Relaxed structures from a DFT study of Al on Ti's site in a stack of monoclinic HfO2(001) between TiN(111) electrodes

They can include metastable forms and reference structures, such as a clean host or a free molecule. Learned potentials proposed many of the starting structures, and made any amorphous part.

A periodic cell (AlHf72N60O144Ti79, net moment 0.3 μB), relaxed in r2SCAN:
356
Lattice="15.3412 0 0 0 10.3626 0 -0.6477 1.15 25.4566" pbc="T T T"
Ti 4.871 7.957 0.012
Ti 9.418 0.084 0.142
Ti 0.289 0.208 0.079
Ti 6.456 0.162 0.075
Ti 1.747 2.718 0.108
Ti 4.892 2.704 0.055
Ti 7.969 2.778 0.096
Ti 9.427 5.327 0.113
Ti 0.248 5.402 0.103
Ti 1.753 7.936 0.118
Ti 7.892 7.927 0.058
N 1.868 0.994 1.129
N 4.864 0.999 1.149
N 11.034 1.011 1.127
N 14.082 1.047 1.131
N 0.272 3.616 1.148
N 3.35 3.592 1.133
N 6.409 3.62 1.137
N 12.556 3.638 1.124
N 1.843 6.179 1.108
N 4.862 6.189 1.123
N 11.033 6.19 1.104
N 14.047 6.224 1.132
N 0.239 8.803 1.138
N 12.538 8.817 1.104
N 7.941 1.029 1.222
N 9.502 3.591 1.17
N 7.946 6.201 1.18
N 9.482 8.739 1.176
N 3.335 8.773 1.155
N 6.421 8.768 1.169
Ti 3.349 1.839 2.329
Ti 12.564 1.858 2.308
Ti 1.836 4.487 2.332
Ti 4.875 4.458 2.296
Ti 11.04 4.465 2.315
Ti 14.06 4.463 2.308
Ti 3.348 7.024 2.307
Ti 12.56 7.037 2.276
Ti 4.881 9.637 2.32
Ti 1.821 9.659 2.347
Ti 11.044 9.666 2.344
Ti 14.065 9.653 2.311
Ti 0.295 1.872 2.37
Ti 6.431 1.885 2.376
Ti 9.463 1.903 2.375
Ti 7.923 4.475 2.362
Ti 6.426 7.037 2.365
Ti 0.254 7.081 2.356
Ti 9.49 7.073 2.357
Ti 7.951 9.637 2.394
N 1.812 2.722 3.588
N 4.873 2.732 3.575
N 7.953 2.751 3.616
N 11.034 2.752 3.59
N 14.074 2.754 3.56
N 0.282 5.329 3.565
N 3.346 5.319 3.565
N 6.403 5.323 3.584
N 9.489 5.326 3.601
N 12.543 5.353 3.557
N 1.81 7.905 3.585
N 4.88 7.907 3.577
N 7.947 7.905 3.611
N 11.007 7.922 3.577
N 14.059 7.946 3.563
N 0.255 10.498 3.587
N 3.342 10.501 3.581
N 6.409 10.506 3.593
N 9.499 10.508 3.612
N 12.551 10.523 3.584
Ti 14.082 1.079 4.744
Ti 12.439 8.764 4.745
Ti 4.87 0.982 4.812
Ti 7.955 1.024 4.84
Ti 10.993 1.048 4.812
Ti 0.277 3.601 4.793
Ti 3.335 3.578 4.803
Ti 6.412 3.595 4.822
Ti 12.547 3.643 4.822
Ti 1.803 6.183 4.823
Ti 4.853 6.156 4.804
Ti 7.938 6.197 4.832
Ti 14.119 6.211 4.784
Ti 0.316 8.753 4.763
Ti 3.334 8.765 4.816
Ti 6.423 8.778 4.826
Ti 1.767 0.989 4.857
Ti 9.484 3.602 4.867
Ti 11.01 6.226 4.858
Ti 9.445 8.761 4.873
N 0.265 1.841 6
N 3.352 1.845 6.013
N 6.404 1.848 6.012
N 9.514 1.891 6.026
N 1.819 4.431 6.014
N 4.855 4.478 5.989
N 11.026 4.484 6.044
N 14.086 4.494 5.971
N 0.291 7.021 6.014
N 3.342 7.023 6.016
N 6.402 7.026 6.015
N 9.496 7.059 6.034
N 12.53 7.124 5.997
N 1.82 9.609 6.017
N 4.858 9.66 5.996
N 11.045 9.681 6.046
N 12.546 1.879 6.087
N 7.934 4.453 6.054
N 7.923 9.624 6.055
Ti 1.8 2.675 7.141
Ti 4.906 2.767 7.063
Ti 14.168 2.772 7.066
Ti 0.263 5.247 7.122
Ti 6.404 5.274 7.123
Ti 9.481 5.376 7.132
Ti 12.622 5.394 7.061
Ti 1.806 7.899 7.119
Ti 4.906 7.938 7.061
Ti 14.066 7.969 7.071
Ti 6.412 10.461 7.119
Ti 9.468 10.545 7.097
Al 12.563 10.615 7.139
Ti 7.935 2.683 7.183
Ti 3.361 5.291 7.176
Ti 7.943 7.856 7.195
Ti 0.361 10.484 7.185
Ti 3.356 10.481 7.186
Ti 11.05 2.807 7.273
Ti 11.093 8.018 7.365
N 12.915 9.074 8.125
O 14.042 1.156 8.327
O 3.341 3.434 8.376
O 14.015 6.265 8.376
O 3.369 8.61 8.389
O 6.274 8.719 8.449
O 7.936 0.867 8.545
O 0.42 3.54 8.538
O 6.261 3.514 8.463
O 7.894 6.031 8.543
O 0.486 8.713 8.565
O 11.211 2.855 9.305
O 11.082 8.039 9.402
Hf 4.23 1.778 9.64
Hf 4.214 6.946 9.636
Hf 9.51 1.872 9.687
Hf 9.434 7.029 9.709
Hf 2.146 4.53 9.789
Hf 14.996 7.266 9.84
Hf 2.157 9.708 9.799
Hf 15.003 2.079 9.865
Hf 12.209 4.48 9.888
Hf 7.258 4.498 9.951
Hf 12.22 9.598 9.988
Hf 7.271 9.694 9.952
O 5.583 0.485 10.316
O 5.577 5.663 10.322
O 10.566 5.5 10.393
O 0.549 5.603 10.446
O 10.587 10.709 10.409
O 0.548 10.763 10.449
O 13.757 3.386 10.832
O 13.774 8.53 10.916
O 3.522 3.322 10.966
O 8.72 3.325 10.952
O 3.529 8.496 10.973
O 8.709 8.509 10.98
O 3.148 0.724 11.181
O 8.257 0.767 11.245
O 13.476 0.81 11.18
O 3.138 5.899 11.187
O 13.451 5.986 11.182
O 8.241 5.937 11.259
O 0.971 3.22 11.39
O 0.986 8.405 11.402
O 6.283 3.537 11.602
O 6.286 8.725 11.604
O 11.473 3.669 11.882
O 11.493 8.872 11.935
Hf 4.705 4.78 12.133
Hf 14.898 4.779 12.121
Hf 4.706 9.958 12.132
Hf 14.915 9.952 12.142
Hf 9.818 4.803 12.231
Hf 9.809 9.993 12.237
Hf 2.42 2.214 12.541
Hf 2.415 7.391 12.546
Hf 7.547 2.228 12.579
Hf 12.668 2.218 12.562
Hf 7.543 7.413 12.593
Hf 12.682 7.387 12.591
O 5.937 1 12.949
O 11.007 1.1 12.945
O 11.006 6.279 12.942
O 0.869 0.904 12.991
O 0.856 6.083 12.993
O 5.934 6.183 12.954
O 4.009 3.315 13.521
O 14.253 3.282 13.491
O 4.008 8.498 13.527
O 14.263 8.464 13.531
O 9.121 3.305 13.579
O 9.124 8.49 13.596
O 13.802 0.628 13.805
O 3.56 0.679 13.78
O 8.668 0.67 13.83
O 13.797 5.812 13.806
O 3.561 5.858 13.788
O 8.67 5.853 13.837
O 1.598 3.031 14.277
O 1.601 8.205 14.288
O 6.731 3.002 14.356
O 6.73 8.182 14.366
O 11.962 2.859 14.503
O 11.968 8.026 14.526
Hf -0.003 1.75 14.761
Hf 5.112 1.77 14.766
Hf 10.242 1.769 14.808
Hf -0.004 6.934 14.771
Hf 10.24 6.949 14.816
Hf 5.109 6.952 14.774
Hf 2.881 4.374 15.177
Hf 8.003 4.37 15.214
Hf 13.128 4.353 15.216
Hf 13.133 9.533 15.224
Hf 2.882 9.557 15.18
Hf 8.006 9.551 15.223
O 11.416 5.442 15.517
O 11.42 10.622 15.51
O 1.262 5.58 15.581
O 6.358 5.564 15.576
O 6.359 10.74 15.572
O 1.254 10.751 15.575
O 14.699 3.248 16.145
O 4.444 3.26 16.138
O 4.444 8.44 16.145
O 9.575 3.259 16.183
O 9.581 8.435 16.2
O 14.705 8.427 16.173
O 3.994 5.902 16.425
O 9.104 5.909 16.44
O 14.225 5.913 16.43
O 3.992 11.084 16.405
O 9.105 11.088 16.419
O 14.229 11.09 16.426
O 2.093 3.621 16.99
O 7.193 3.601 17.005
O 2.1 8.804 17.007
O 7.205 8.784 17.026
O 12.405 3.718 17.133
O 12.406 8.902 17.14
Hf 0.454 4.815 17.406
Hf 5.557 4.797 17.402
Hf 10.679 4.801 17.415
Hf 0.45 9.988 17.412
Hf 5.551 9.973 17.395
Hf 10.671 9.97 17.406
Hf 3.32 2.21 17.806
Hf 8.447 2.208 17.822
Hf 13.587 2.209 17.835
Hf 3.32 7.387 17.825
Hf 8.456 7.389 17.849
Hf 13.58 7.395 17.856
O 11.852 1.128 18.092
O 11.846 6.328 18.106
O 6.815 0.984 18.221
O 1.667 1.051 18.169
O 1.677 6.218 18.194
O 6.816 6.174 18.231
O -0.199 3.334 18.774
O 4.886 3.318 18.763
O 10.007 3.308 18.781
O -0.197 8.515 18.812
O 4.888 8.496 18.771
O 10.011 8.503 18.813
O 9.547 5.841 19.043
O 4.437 11.04 19.021
O 9.525 11.011 19.008
O 4.445 5.861 19.062
O 14.672 5.858 19.055
O 14.668 11.026 19.057
O 2.538 2.947 19.637
O 7.624 2.975 19.61
O 2.536 8.116 19.662
O 7.639 8.143 19.66
O 12.874 2.811 19.759
O 12.856 8.017 19.788
Hf 11.146 1.719 19.991
Hf 6.01 1.759 20.017
Hf 6.027 6.93 20.045
Hf 11.132 6.926 20.031
Hf 0.881 1.782 20.053
Hf 0.873 6.965 20.074
Hf 8.904 4.349 20.442
Hf 3.725 4.38 20.429
Hf 14.019 4.372 20.444
Hf 3.73 9.566 20.413
Hf 8.874 9.584 20.453
Hf 14.025 9.556 20.483
O 12.307 5.446 20.663
O 12.31 10.6 20.698
O 2.101 5.559 20.815
O 2.106 10.732 20.778
O 7.289 5.585 20.952
O 7.244 10.766 20.968
O 10.55 3.287 21.32
O 0.208 3.228 21.418
O 5.297 3.231 21.373
O 5.318 8.424 21.374
O 10.453 8.453 21.411
O 0.197 8.397 21.485
O 4.868 11.061 21.628
O 9.947 11.063 21.553
O 4.915 5.838 21.709
O -0.27 5.859 21.706
O 9.95 5.876 21.66
O -0.266 11.045 21.69
O 8.103 3.464 22.172
O 2.934 3.659 22.235
O 7.994 8.713 22.298
O 2.991 8.879 22.267
O 13.27 3.84 22.372
O 13.28 9.066 22.503
Hf 6.436 4.595 22.62
Hf 1.276 4.756 22.717
Hf 11.527 4.774 22.679
Hf 1.319 9.95 22.741
Hf 6.315 9.867 22.66
Hf 11.454 9.923 22.699
Hf 14.046 2.04 22.859
Hf 4.038 2.146 22.94
Hf 9.684 2.295 22.944
Hf 4.112 7.328 22.928
Hf 14.09 7.261 22.915
Hf 9.392 7.45 22.94
O 12.114 1.469 23.097
O 12.186 6.613 23.164
O 2.272 1.256 23.331
O 2.486 6.276 23.317
O 5.676 3.119 24.065
O 5.736 8.302 24.09
O -0.121 3.061 24.197
O 7.368 5.625 24.154
O 4.548 10.791 24.221
O 7.269 10.78 24.238
O 10.131 10.932 24.239
O 8.732 2.956 24.546
Ti 11.943 1.301 25.242
Ti 2.663 6.407 25.324
Ti 11.926 6.503 25.258
Ti 2.692 1.198 25.356
Ti 10.402 3.896 25.424
Ti 13.462 3.92 25.449
Ti 5.788 6.52 25.449
Ti 10.347 9.099 25.406
Ti 13.431 9.135 25.403

A periodic cell (AlHf72N60O144Ti79, net moment 0.3 μB), relaxed in r2SCAN:
356
Lattice="15.3412 0 0 0 10.3626 0 -0.6477 1.15 25.4566" pbc="T T T"
Ti 14.107 2.772 0.004
Ti 4.871 7.948 0.009
Ti 9.427 0.073 0.142
Ti 0.301 0.199 0.08
Ti 6.462 0.156 0.078
Ti 1.753 2.712 0.103
Ti 4.902 2.699 0.057
Ti 7.972 2.784 0.094
Ti 9.437 5.327 0.122
Ti 0.255 5.393 0.099
Ti 1.766 7.926 0.107
Ti 7.907 7.928 0.064
N 1.875 0.989 1.132
N 4.871 0.995 1.147
N 11.048 1.004 1.137
N 14.099 1.046 1.121
N 3.358 3.586 1.128
N 6.415 3.619 1.141
N 12.566 3.631 1.129
N 1.844 6.174 1.111
N 4.874 6.184 1.122
N 11.042 6.179 1.107
N 14.053 6.224 1.134
N 0.25 8.797 1.137
N 12.546 8.809 1.106
N 7.945 1.024 1.219
N 0.278 3.614 1.151
N 9.505 3.584 1.176
N 7.947 6.195 1.183
N 9.486 8.73 1.182
N 3.341 8.765 1.152
N 6.428 8.763 1.169
Ti 3.358 1.834 2.327
Ti 12.577 1.853 2.309
Ti 1.848 4.477 2.328
Ti 4.881 4.454 2.299
Ti 11.047 4.454 2.331
Ti 14.073 4.465 2.304
Ti 3.349 7.019 2.303
Ti 12.545 7.029 2.273
Ti 1.831 9.649 2.335
Ti 4.884 9.633 2.317
Ti 11.044 9.642 2.349
Ti 14.066 9.662 2.306
Ti 0.304 1.881 2.365
Ti 6.438 1.884 2.375
Ti 9.461 1.882 2.376
Ti 7.931 4.466 2.369
Ti 6.432 7.032 2.368
Ti 0.261 7.072 2.367
Ti 9.503 7.066 2.362
Ti 7.958 9.635 2.405
N 1.824 2.723 3.586
N 4.882 2.729 3.578
N 7.962 2.741 3.621
N 11.039 2.74 3.591
N 14.08 2.744 3.567
N 0.284 5.322 3.576
N 3.349 5.316 3.569
N 6.414 5.318 3.589
N 9.498 5.321 3.607
N 12.553 5.344 3.562
N 1.825 7.896 3.58
N 4.882 7.901 3.574
N 7.949 7.897 3.612
N 11.032 7.928 3.591
N 14.086 7.925 3.554
N 0.287 10.496 3.572
N 3.353 10.497 3.579
N 6.416 10.503 3.595
N 9.516 10.501 3.623
N 12.551 10.515 3.579
Ti 12.63 8.742 4.72
Ti 1.797 0.991 4.843
Ti 4.886 0.98 4.813
Ti 14.142 1.016 4.785
Ti 11.035 1.087 4.753
Ti 0.29 3.606 4.791
Ti 3.345 3.575 4.807
Ti 6.421 3.589 4.825
Ti 12.564 3.631 4.828
Ti 4.864 6.149 4.804
Ti 1.809 6.177 4.829
Ti 7.963 6.202 4.838
Ti 14.101 6.198 4.812
Ti 0.316 8.773 4.801
Ti 3.346 8.756 4.808
Ti 6.413 8.767 4.829
Ti 9.41 8.756 4.819
Ti 7.969 1.026 4.851
Ti 9.498 3.601 4.879
Ti 11.027 6.238 4.871
N 3.359 1.846 6.019
N 6.413 1.848 6.019
N 9.542 1.849 6.026
N 0.295 1.85 5.994
N 1.823 4.426 6.018
N 4.863 4.477 5.994
N 11.038 4.467 6.047
N 14.093 4.476 5.991
N 0.29 7.022 6.022
N 3.348 7.02 6.014
N 6.41 7.024 6.016
N 9.506 7.064 6.033
N 12.515 7.134 6.039
N 1.839 9.596 6.007
N 7.911 9.627 6.044
N 4.858 9.653 5.99
N 14.097 9.694 6.011
N 12.553 1.829 6.079
N 7.945 4.448 6.062
Ti 1.8 2.682 7.142
Ti 14.16 2.745 7.072
Ti 4.92 2.767 7.069
Ti 0.26 5.247 7.137
Ti 6.416 5.28 7.126
Ti 9.491 5.353 7.14
Ti 12.613 5.366 7.069
Ti 1.81 7.886 7.129
Ti 4.907 7.934 7.061
Ti 14.071 7.929 7.058
Ti 0.342 10.458 7.134
Ti 6.392 10.459 7.119
Al 12.725 10.536 7.143
Ti 7.964 2.66 7.199
Ti 3.358 5.288 7.177
Ti 7.951 7.865 7.193
Ti 3.358 10.475 7.176
Ti 9.446 10.537 7.206
Ti 11.045 2.766 7.26
Ti 10.996 8.06 7.284
N 11.14 10.53 8.113
O 14.013 1.028 8.326
O 3.349 3.433 8.384
O 14.024 6.251 8.384
O 3.37 8.605 8.388
O 0.416 3.529 8.531
O 6.269 3.536 8.454
O 7.926 6.054 8.549
O 0.458 8.691 8.545
O 6.27 8.712 8.451
O 7.922 0.873 8.556
O 11.193 2.854 9.279
O 11.184 8.027 9.309
Hf 4.217 1.77 9.637
Hf 4.215 6.948 9.637
Hf 9.498 1.883 9.702
Hf 9.495 7.054 9.698
Hf 2.13 4.521 9.799
Hf 2.15 9.704 9.79
Hf 14.971 2.068 9.853
Hf 7.27 4.517 9.944
Hf 12.209 4.461 9.87
Hf 14.953 7.285 9.866
Hf 12.115 9.682 9.888
Hf 7.259 9.684 9.958
O 5.576 0.485 10.321
O 5.583 5.672 10.319
O 10.599 5.522 10.403
O 0.542 5.607 10.441
O 0.546 10.763 10.433
O 10.639 0.494 10.598
O 13.756 3.414 10.818
O 13.735 8.601 10.842
O 8.725 3.325 10.95
O 3.516 3.318 10.968
O 3.514 8.495 10.971
O 8.723 8.52 10.964
O 3.136 0.717 11.176
O 13.483 0.854 11.173
O 3.137 5.896 11.179
O 13.459 6.024 11.18
O 8.242 0.761 11.253
O 8.264 5.945 11.253
O 0.96 3.207 11.365
O 0.961 8.395 11.388
O 6.289 3.545 11.595
O 6.282 8.719 11.603
O 11.44 8.85 11.848
O 11.45 3.636 11.859
Hf 4.704 4.779 12.13
Hf 14.886 4.785 12.114
Hf 4.698 9.959 12.132
Hf 14.891 9.961 12.114
Hf 9.822 4.806 12.232
Hf 9.799 10.012 12.272
Hf 2.406 2.211 12.534
Hf 2.402 7.39 12.538
Hf 7.537 2.232 12.584
Hf 12.648 2.21 12.573
Hf 7.545 7.409 12.589
Hf 12.653 7.423 12.553
O 0.856 0.905 12.98
O 5.93 1 12.951
O 11.041 1.049 13.046
O 0.855 6.077 12.989
O 5.937 6.179 12.952
O 11.015 6.266 12.953
O 4.002 3.315 13.518
O 14.238 3.278 13.48
O 3.999 8.496 13.522
O 14.244 8.463 13.493
O 9.116 3.307 13.58
O 9.111 8.485 13.603
O 13.796 0.627 13.805
O 3.552 0.678 13.775
O 8.658 0.68 13.848
O 13.791 5.813 13.8
O 3.557 5.86 13.779
O 8.67 5.855 13.839
O 1.586 3.037 14.264
O 1.587 8.211 14.273
O 6.721 3.006 14.356
O 6.721 8.185 14.361
O 11.94 2.891 14.504
O 11.933 8.074 14.484
Hf -0.011 1.752 14.752
Hf 5.101 1.772 14.765
Hf 10.238 1.771 14.836
Hf -0.017 6.936 14.757
Hf 5.103 6.954 14.769
Hf 10.234 6.955 14.816
Hf 2.872 4.377 15.17
Hf 7.997 4.373 15.217
Hf 13.122 4.363 15.213
Hf 7.994 9.549 15.229
Hf 13.12 9.541 15.221
Hf 2.872 9.556 15.173
O 11.423 5.471 15.535
O 1.254 5.586 15.575
O 6.354 5.569 15.577
O 11.429 10.649 15.559
O 6.351 10.744 15.575
O 1.249 10.756 15.569
O 4.435 3.263 16.136
O 14.691 3.254 16.137
O 4.436 8.442 16.141
O 9.566 3.271 16.195
O 9.575 8.441 16.205
O 14.692 8.434 16.154
O 3.987 5.904 16.419
O 9.098 5.914 16.443
O 14.221 5.92 16.429
O 3.983 11.086 16.402
O 9.098 11.09 16.434
O 14.225 11.096 16.425
O 2.084 3.621 16.98
O 7.183 3.601 17.006
O 2.089 8.801 16.996
O 7.195 8.783 17.027
O 12.395 3.718 17.133
O 12.393 8.889 17.133
Hf 0.448 4.817 17.399
Hf 5.55 4.8 17.4
Hf 10.674 4.807 17.42
Hf 0.444 9.991 17.406
Hf 5.542 9.976 17.395
Hf 10.666 9.973 17.42
Hf 3.313 2.214 17.802
Hf 8.44 2.213 17.83
Hf 13.58 2.213 17.833
Hf 3.313 7.389 17.819
Hf 8.451 7.391 17.853
Hf 13.574 7.396 17.854
O 11.854 1.122 18.111
O 11.846 6.324 18.121
O 1.663 1.05 18.165
O 6.81 0.984 18.225
O 1.674 6.217 18.191
O 6.812 6.174 18.233
O -0.204 3.335 18.769
O 4.88 3.319 18.762
O 10.002 3.31 18.789
O -0.204 8.515 18.803
O 4.881 8.498 18.769
O 10.005 8.501 18.823
O 9.542 5.843 19.048
O 4.431 11.042 19.02
O 9.52 11.013 19.019
O 4.439 5.863 19.059
O 14.669 5.859 19.054
O 14.665 11.026 19.056
O 2.531 2.952 19.63
O 7.617 2.978 19.616
O 2.528 8.12 19.654
O 7.631 8.146 19.663
O 12.87 2.816 19.76
O 12.85 8.023 19.789
Hf 11.144 1.72 19.998
Hf 0.878 1.782 20.048
Hf 6.004 1.759 20.019
Hf 6.022 6.93 20.045
Hf 11.129 6.926 20.038
Hf 0.87 6.965 20.069
Hf 3.722 4.381 20.426
Hf 8.901 4.351 20.447
Hf 14.016 4.373 20.443
Hf 3.726 9.566 20.41
Hf 8.867 9.584 20.46
Hf 14.022 9.558 20.481
O 12.307 5.451 20.673
O 12.31 10.604 20.709
O 2.101 5.563 20.814
O 2.103 10.734 20.777
O 7.287 5.588 20.956
O 7.24 10.769 20.976
O 10.548 3.289 21.328
O 0.206 3.228 21.414
O 5.293 3.234 21.373
O 5.314 8.426 21.374
O 10.447 8.453 21.419
O 0.193 8.398 21.479
O 4.861 11.063 21.626
O 9.946 11.062 21.561
O 4.911 5.838 21.707
O -0.27 5.859 21.705
O 9.949 5.875 21.667
O -0.266 11.045 21.689
O 8.1 3.466 22.178
O 2.929 3.657 22.231
O 7.988 8.713 22.304
O 2.987 8.874 22.262
O 13.27 3.836 22.369
O 13.28 9.064 22.504
Hf 6.432 4.599 22.623
Hf 1.273 4.757 22.714
Hf 11.531 4.774 22.686
Hf 1.318 9.95 22.737
Hf 6.306 9.869 22.667
Hf 11.454 9.922 22.702
Hf 14.051 2.04 22.858
Hf 4.038 2.15 22.939
Hf 9.677 2.296 22.944
Hf 4.109 7.327 22.928
Hf 14.09 7.261 22.915
Hf 9.382 7.445 22.944
O 12.122 1.465 23.106
O 12.188 6.613 23.17
O 2.278 1.251 23.331
O 2.486 6.271 23.319
O 5.678 3.116 24.066
O 5.737 8.296 24.091
O -0.118 3.057 24.195
O 7.377 5.627 24.154
O 4.562 10.788 24.218
O 7.274 10.775 24.242
O 10.136 10.927 24.241
O 8.735 2.949 24.553
Ti 11.941 1.294 25.245
Ti 2.671 6.406 25.329
Ti 11.938 6.493 25.268
Ti 2.697 1.192 25.354
Ti 10.401 3.889 25.426
Ti 5.796 6.509 25.449
Ti 10.354 9.101 25.412
Ti 13.444 9.126 25.405
